Relaxed structures: LaRuNiAs2

Films of LaRuNiAs2 with (100) faces were cut to different thicknesses. Each has the bulk's composition, and bare surfaces. Indices refer to the conventional cell of the ordered crystal (P4/nmm). The in-plane lattice was held at the bulk's, and all atoms relaxed.

LaRuNiAs2 (P4/nmm), relaxed in PBEsol:
{"group": "P4/nmm", "origin": 2, "cell": {"a": 4.239, "c": 9.542}, "sites": [["As", "2b", 0.25, 0.75, 0.5], ["As", "2c", 0.25, 0.25, 0.1337], ["La", "2c", 0.25, 0.25, 0.7426], ["Ni", "2c", 0.25, 0.25, 0.3862], ["Ru", "2a", 0.25, 0.75, 0]]}

The (100) surface of LaRuNiAs2 (P4/nmm), 4.2 Å film, relaxed in r2SCAN:
10
Lattice="4.2836 0 0 0 9.5973 0 0 0 15.1195" pbc="T T F"
As 2.142 4.768 6.21
As 0 1.485 6.369
La 0 7.033 6.635
Ni 0 3.857 6.699
Ru 2.142 0.217 6.955
Ru 0 9.38 8.164
Ni 2.142 5.74 8.421
La 2.142 2.564 8.485
As 2.142 8.113 8.75
As 0 4.83 8.909

The (100) surface of LaRuNiAs2 (P4/nmm), 4.2 Å film, relaxed in PBEsol:
10
Lattice="4.2387 0 0 0 9.5419 0 0 0 15.1195" pbc="T T F"
As 2.119 4.739 6.215
As 0 1.478 6.362
Ni 0 3.829 6.704
La 0 7.001 6.66
Ru 2.119 0.206 6.938
Ru 0 9.336 8.182
Ni 2.119 5.712 8.415
La 2.119 2.541 8.459
As 2.119 8.064 8.758
As 0 4.803 8.904

The (100) surface of LaRuNiAs2 (P4/nmm), 6.4 Å film, relaxed in r2SCAN:
15
Lattice="4.2836 0 0 0 9.5973 0 0 0 17.2389" pbc="T T F"
As 2.142 4.827 6.259
As 0 1.195 6.482
La 0 7.115 6.478
Ni 0 3.804 6.605
Ru 2.142 0.06 6.724
La 2.142 2.497 8.619
As 0 4.849 8.619
Ni 2.142 5.799 8.619
As 2.142 8.226 8.619
Ru 0 9.526 8.619
Ru 2.142 0.06 10.515
Ni 0 3.804 10.634
As 0 1.195 10.757
La 0 7.115 10.761
As 2.142 4.827 10.98

The (100) surface of LaRuNiAs2 (P4/nmm), 6.4 Å film, relaxed in PBEsol:
15
Lattice="4.2387 0 0 0 9.5419 0 0 0 17.2389" pbc="T T F"
As 2.119 4.796 6.308
As 0 1.228 6.5
La 0 7.079 6.516
Ni 0 3.733 6.615
Ru 2.119 0.059 6.729
La 2.119 2.486 8.619
As 0 4.81 8.619
Ni 2.119 5.785 8.619
As 2.119 8.168 8.619
Ru 0 9.487 8.619
Ru 2.119 0.059 10.51
Ni 0 3.733 10.624
As 0 1.228 10.739
La 0 7.079 10.723
As 2.119 4.796 10.931

The (100) surface of LaRuNiAs2 (P4/nmm), 8.5 Å film, relaxed in r2SCAN:
20
Lattice="4.2836 0 0 0 9.5973 0 0 0 19.3584" pbc="T T F"
As 2.142 4.926 6.242
As 0 1.122 6.444
Ni 0 3.92 6.548
La 0 7.253 6.483
Ru 2.142 0.029 6.736
La 2.142 2.506 8.387
As 0 4.884 8.623
Ni 2.142 5.856 8.57
As 2.142 8.271 8.704
Ru 0 9.566 8.657
Ru 2.142 0.031 10.701
As 0 1.326 10.654
As 2.142 4.714 10.735
Ni 0 3.741 10.788
La 0 7.091 10.971
Ru 0 9.568 12.622
Ni 2.142 5.677 12.811
La 2.142 2.344 12.875
As 2.142 8.475 12.914
As 0 4.671 13.116

The (100) surface of LaRuNiAs2 (P4/nmm), 8.5 Å film, relaxed in PBEsol:
20
Lattice="4.2387 0 0 0 9.5419 0 0 0 19.3584" pbc="T T F"
As 2.119 4.838 6.278
As 0 1.227 6.498
Ni 0 3.775 6.591
La 0 7.129 6.567
Ru 2.119 0.072 6.74
La 2.119 2.498 8.464
As 0 4.82 8.645
Ni 2.119 5.841 8.551
As 2.119 8.223 8.686
Ru 0 9.522 8.654
Ru 2.119 0.02 10.704
As 0 1.319 10.672
As 2.119 4.722 10.713
Ni 0 3.701 10.807
La 0 7.044 10.894
Ru 0 9.47 12.618
La 2.119 2.413 12.792
Ni 2.119 5.766 12.768
As 2.119 8.315 12.86
As 0 4.704 13.08
